Relaxed surfaces of W2B (I4/mcm)

Miller indices refer to the conventional cell with roughly a = 5.6 Å, c = 4.7 Å. A slab's termination, or an adsorbate's site, needn't be the most stable one. Unless it was free, the lattice is the bulk crystal's, which may come from another functional.

A (001) slab (10 B and 20 W atoms), relaxed in r2SCAN with the first 12 atoms held:
30
Lattice="5.5609 0 0 0 5.5609 0 0 0 25.446" pbc="T T F"
W 1.836 0.945 10.939
W 4.616 1.836 10.939
W 0.945 3.725 10.939
W 3.725 4.616 10.939
B 0 0 12.128
B 2.78 2.78 12.128
W 3.725 0.945 13.318
W 0.945 1.836 13.318
W 4.616 3.725 13.318
W 1.836 4.616 13.318
B 0 0 14.507
B 2.78 2.78 14.507
B 0 0 7.853
B 2.78 2.78 7.853
W 3.74 0.959 8.581
W 0.959 1.821 8.581
W 4.602 3.74 8.581
W 1.821 4.602 8.581
B 0 0 9.783
B 2.78 2.78 9.783
W 1.826 0.955 15.714
W 4.606 1.826 15.714
W 0.955 3.735 15.714
W 3.735 4.606 15.714
B 0 0 16.988
B 2.78 2.78 16.988
W 3.746 0.965 18.01
W 0.965 1.815 18.01
W 4.595 3.746 18.01
W 1.815 4.595 18.01

A (001) slab (20 B and 40 W atoms), relaxed in r2SCAN:
60
Lattice="5.5609 0 0 0 11.1218 0 0 0 26.6355" pbc="T T F"
B 2.771 2.845 7.848
B 5.55 11.105 7.839
W 3.723 0.977 8.543
W 0.946 1.826 8.545
W 4.602 3.788 8.618
W 1.767 4.651 8.598
W 4.591 9.306 8.596
W 1.816 10.165 8.61
W 3.848 6.46 8.667
W 0.931 7.325 8.66
B 2.764 8.293 9.6
B 2.768 2.817 9.719
B 5.551 11.108 9.761
B 0.014 5.563 9.88
W 1.838 0.966 10.892
W 4.592 1.835 10.904
W 0.972 3.72 10.949
W 0.972 9.268 10.914
W 3.716 10.142 10.915
W 3.709 4.589 10.956
W 1.86 6.539 10.961
W 4.575 7.417 10.953
B 5.556 0 12.048
B 0.003 5.562 12.053
B 2.784 2.775 12.242
B 2.778 8.347 12.241
W 3.742 0.917 13.297
W 0.92 1.813 13.296
W 4.641 3.748 13.34
W 1.819 4.644 13.338
W 3.753 6.482 13.34
W 0.921 7.373 13.332
W 4.639 9.309 13.303
W 1.808 10.201 13.295
B 2.777 2.786 14.393
B 2.783 8.336 14.394
B 0.004 5.561 14.588
B 5.558 11.12 14.582
W 1.852 0.972 15.68
W 4.589 1.841 15.687
W 0.969 3.725 15.732
W 3.723 4.595 15.743
W 1.845 6.54 15.721
W 4.589 7.415 15.722
W 0.986 9.266 15.683
W 3.701 10.144 15.675
B 5.547 11.12 16.756
B 2.793 2.744 16.917
B 0.01 5.575 16.874
B 2.797 8.39 17.036
W 3.794 0.91 18.038
W 0.959 1.772 18.017
W 3.745 6.518 18.026
W 0.97 7.377 18.039
W 4.63 9.358 17.975
W 1.713 10.222 17.968
W 4.615 3.735 18.09
W 1.837 4.584 18.092
B 2.79 2.715 18.788
B 0.011 5.578 18.797

A (101) slab (8 B and 16 W atoms), relaxed in r2SCAN:
24
Lattice="4.5959 0 0 -1.2316 4.4278 0 0 0 27.9731" pbc="T T F"
W 0.56 1.838 7.574
B -0.639 3.994 7.608
W 2.873 0.002 7.991
W 2.977 2.429 9.082
B 0.706 2.978 9.593
W 0.694 0.628 9.778
W 3.005 0.05 11.001
B 1.803 2.131 11.173
W -0.488 2.626 11.577
W 0.818 0.6 12.78
B 3.142 1.1 13.18
W 1.924 3.178 13.349
W -0.362 2.619 14.624
B 4.247 0.269 14.793
W 1.975 0.77 15.193
W 2.05 3.171 16.396
B -0.241 3.666 16.8
W -0.211 1.319 16.972
W 2.1 0.742 18.195
B 0.856 2.82 18.38
W 3.18 3.368 18.891
W -0.08 1.367 19.982
B 2.201 1.804 20.365
W 1.002 3.96 20.399

A (211) slab (10 B and 20 W atoms), relaxed in r2SCAN:
30
Lattice="4.5959 0 0 -0.9011 7.2631 0 0 0 24.6581" pbc="T T F"
B 1.824 4.68 7.556
W 0.547 0.944 7.786
B 0.778 3.269 7.89
W -0.475 5.169 7.898
W 2.99 2.681 8.017
W 1.921 6.876 8.225
B 3.882 1.17 9.665
W 1.75 4.661 9.856
W 1.604 1.669 10.057
W -0.426 6.433 10.146
W 4.054 3.447 10.416
B 1.902 6.951 10.568
B 0.525 4.99 11.882
W 3.901 1.236 11.991
W 2.868 5.478 12.271
W 1.728 3.037 12.387
W 1.596 0.016 12.667
B 4.071 3.525 12.776
B 2.693 1.564 14.09
W 0.542 5.068 14.242
W 0.426 2.082 14.512
W 2.992 6.846 14.601
W 2.846 3.854 14.802
B 1.615 0.082 14.994
W 2.675 1.639 16.433
W 1.606 5.835 16.641
W 0.475 3.347 16.76
B 3.818 5.246 16.768
W 0.354 0.308 16.872
B 2.771 3.835 17.103

A (103) slab (14 B and 28 W atoms), relaxed in r2SCAN:
42
Lattice="5.5609 0 0 -2.7804 8.674 0 0 0 24.8985" pbc="T T F"
W 0.965 3.614 7.618
W 3.819 4.427 7.78
B 2.779 8.155 7.904
W 1.773 6.195 8.194
B 2.789 2.382 8.297
W -0.964 7.038 8.421
W 3.753 0.31 8.862
W 1.023 1.087 9.028
B 0.004 4.989 9.158
W 4.628 2.88 9.657
B 2.781 7.69 9.73
W 1.846 3.779 9.966
W 3.719 5.626 10.442
B 2.772 1.683 10.605
W 0.965 6.487 10.671
W -0.973 8.288 11.154
B -0.014 4.389 11.259
W 4.622 0.429 11.379
W 0.922 2.274 11.947
W 3.745 3.141 12.199
B 2.78 7.031 12.168
B 2.781 1.054 12.73
W 1.816 4.944 12.7
W -0.922 5.811 12.952
W 0.939 7.656 13.52
B 0.014 3.696 13.64
W -1.807 8.471 13.744
W 4.596 1.598 14.228
B 2.789 6.403 14.293
W 1.842 2.459 14.456
W 3.715 4.306 14.933
B 2.78 0.395 15.169
W 0.933 5.205 15.241
B -0.004 3.096 15.74
W -1.023 6.998 15.871
W 1.808 7.775 16.037
W 0.964 1.047 16.478
B 2.772 5.703 16.601
W 3.788 1.89 16.705
B 0.002 8.604 16.994
W 1.742 3.658 17.119
W -0.965 4.471 17.281

A (112) slab (12 B and 24 W atoms), relaxed in r2SCAN:
36
Lattice="4.5959 0 0 0 7.8643 0 0 0 26.3009" pbc="T T F"
W 0.792 1.966 7.573
B 1.955 0.044 8.194
B 1.955 3.888 8.194
W 4.241 4.52 8.163
W 4.241 7.276 8.163
W 3.087 1.966 8.76
W 1.932 5.898 9.237
B 3.01 3.935 10.049
B 3.01 7.862 10.049
W 0.76 0.626 10.157
W 0.76 3.306 10.157
W 4.237 5.898 10.756
W 3.16 1.966 11.444
W 2.04 4.574 12.115
W 2.04 7.223 12.115
B 4.336 3.944 12.192
B 4.336 7.852 12.192
W 0.865 1.966 12.826
W 4.392 5.898 13.475
B 0.92 0.012 14.108
B 0.92 3.92 14.108
W 3.217 0.641 14.186
W 3.217 3.291 14.186
W 2.097 5.898 14.857
W 1.019 1.966 15.545
W 4.497 4.558 16.144
W 4.497 7.238 16.144
B 2.247 0.003 16.252
B 2.247 3.93 16.252
W 3.325 1.966 17.064
W 2.169 5.898 17.541
W 1.015 0.588 18.138
W 1.015 3.344 18.138
B 3.302 3.976 18.106
B 3.302 7.82 18.106
W 4.465 5.898 18.728

A (312) slab (16 B and 32 W atoms), relaxed in r2SCAN:
48
Lattice="4.5959 0 0 0.3305 11.3199 0 0 0 26.0531" pbc="T T F"
B 3.038 9.051 7.544
W 0.749 9.555 7.907
W 3.076 11.311 7.996
B 2.02 7.726 8.191
W 4.235 7.186 8.404
W 1.787 5.443 8.51
B 3.875 1.939 8.919
W 1.671 2.492 9.159
W 4.077 4.281 9.227
W 0.468 0.123 9.685
W 2.996 9.566 9.811
B 2.814 0.676 10.175
B 0.527 6.108 10.311
W 2.835 6.672 10.597
W 0.713 8.493 10.614
W 3.893 2.436 11.201
W 1.714 4.235 11.153
B 4.05 4.843 11.485
B 1.777 10.317 11.681
W 4.131 10.841 12.045
W 1.576 1.386 12.072
W 0.537 6.635 12.58
W 2.964 8.469 12.612
B 0.703 9.014 12.912
B 2.661 3.18 13.141
W 0.4 3.726 13.441
W 2.827 5.559 13.473
W 3.83 1.354 14.009
W 1.788 10.809 13.982
B 1.587 1.878 14.372
B 3.91 7.352 14.568
W 1.65 7.96 14.9
W 4.067 9.759 14.852
W 2.651 3.702 15.439
W 0.53 5.523 15.456
B 2.837 6.087 15.743
B 0.22 0.199 15.878
W 0.368 2.629 16.242
W 2.566 0.751 16.368
W 3.883 7.914 16.826
W 1.694 9.702 16.894
B 4.085 10.256 17.134
W 1.577 6.752 17.543
W 3.725 5.008 17.649
B 1.344 4.469 17.862
W 0.288 0.884 18.057
W 2.615 2.64 18.146
B 0.326 3.144 18.51
